Relaxed structures: InAs/In0.625Al0.375As on InAs0.75P0.25(001)

Each layer is strained to the substrate's lattice, and an alloy is one quasirandom cell.

Bulk In0.625Al0.375As, strained in its (001) plane (In0.625Al0.375As), relaxed in r2SCAN+rVV10:
{"group": "Pm", "cell": {"a": 8.536, "b": 8.536, "c": 11.598, "beta": 90.0}, "sites": [["Al", "1a", 0.5034, 0, 0.5672], ["Al", "1a", 0.504, 0, 0.0577], ["Al", "1a", 0.9961, 0, 0.5663], ["Al", "1b", 0.5037, 0.5, 0.5681], ["Al", "2c", 0.7461, 0.2462, 0.8081], ["As", "1a", 0.2496, 0, 0.6723], ["As", "1a", 0.2629, 0, 0.1773], ["As", "1a", 0.737, 0, 0.1821], ["As", "1a", 0.7496, 0, 0.6871], ["As", "1b", 0.25, 0.5, 0.1873], ["As", "1b", 0.2621, 0.5, 0.6823], ["As", "1b", 0.7364, 0.5, 0.6969], ["As", "1b", 0.7501, 0.5, 0.1923], ["As", "2c", 0.5012, 0.25, 0.4555], ["As", "2c", 0.5121, 0.2372, 0.9349], ["As", "2c", 0.9884, 0.2501, 0.925], ["As", "2c", 0.9993, 0.237, 0.4454], ["In", "1a", 0.9964, 0, 0.0575], ["In", "1b", 0.5038, 0.5, 0.0579], ["In", "1b", 0.995, 0.5, 0.5671], ["In", "1b", 0.9963, 0.5, 0.0577], ["In", "2c", 0.2542, 0.2456, 0.8081], ["In", "2c", 0.2547, 0.2457, 0.3166], ["In", "2c", 0.7457, 0.2456, 0.3179]]}

A superlattice of the two layers (7 Al, 48 As and 41 In atoms), relaxed in r2SCAN:
96
Lattice="8.5362 0 0 0 8.5362 0 0 0 35.832" pbc="T T T"
In 0.009 0 0.82
In 4.259 0 0.867
In 0.011 4.268 0.862
In 4.259 4.268 0.876
As 2.121 0 2.383
As 6.415 0 2.364
As 2.131 4.268 2.402
As 6.408 4.268 2.382
In 2.131 2.129 3.915
In 6.407 2.13 3.902
In 2.131 6.407 3.915
In 6.407 6.407 3.902
As 4.272 2.131 5.43
As 8.534 2.132 5.438
As 4.272 6.405 5.43
As 8.534 6.404 5.438
In -0.001 0 6.963
In 4.27 0 6.96
In 4.27 4.268 6.956
In 8.535 4.268 6.961
As 2.135 0 8.485
As 6.402 0 8.487
As 2.135 4.268 8.486
As 6.403 4.268 8.489
In 2.133 2.132 10.012
In 6.404 2.132 10.014
In 2.133 6.404 10.012
In 6.404 6.404 10.014
As 0.001 2.126 11.546
As 4.268 2.131 11.535
As 0.001 6.41 11.546
As 4.268 6.405 11.535
In 4.269 0 13.064
In 8.535 0 13.091
In -0.001 4.268 13.06
In 4.269 4.268 13.054
As 2.15 0 14.61
As 6.386 0 14.614
As 2.137 4.268 14.577
As 6.4 4.268 14.581
In 2.157 2.149 16.12
In 6.379 2.149 16.126
In 2.157 6.387 16.12
In 6.379 6.387 16.126
As 0.003 2.131 17.613
As 0.003 6.406 17.613
As 4.264 2.229 17.695
As 4.264 6.307 17.695
In 0.004 0 19.138
In 4.264 0 19.126
In 0.002 4.268 19.126
Al 4.262 4.268 19.098
As 2.251 4.268 20.536
As 6.281 4.268 20.507
As 6.398 0 20.642
As 2.138 0 20.666
In 2.179 2.173 22.134
In 6.361 2.176 22.098
In 2.179 6.363 22.134
In 6.361 6.361 22.098
As 8.517 2.247 23.59
As 8.517 6.289 23.59
As 4.292 2.136 23.716
As 4.292 6.401 23.716
Al 4.306 0 25.008
In 8.486 0 24.992
Al 4.303 4.268 24.999
Al 8.495 4.268 24.985
As 2.13 4.268 26.199
As 2.237 0 26.317
As 6.399 4.268 26.381
As 6.285 0 26.497
In 2.172 2.174 27.769
Al 6.367 2.169 27.769
In 2.172 6.362 27.769
Al 6.367 6.367 27.769
As 8.435 2.136 29.109
As 8.435 6.4 29.109
As 4.376 2.251 29.235
As 4.376 6.285 29.235
In 4.307 0 30.636
In 8.496 0 30.63
In 8.499 4.268 30.638
Al 4.309 4.268 30.664
As 2.231 4.268 32.018
As 2.133 0 32.103
As 6.305 4.268 32.109
As 6.403 0 32.195
In 2.154 2.158 33.603
In 2.154 6.379 33.603
In 6.387 2.158 33.666
In 6.387 6.378 33.666
As 0.019 2.152 35.139
As 0.019 6.384 35.139
As 4.252 2.138 35.181
As 4.252 6.399 35.181
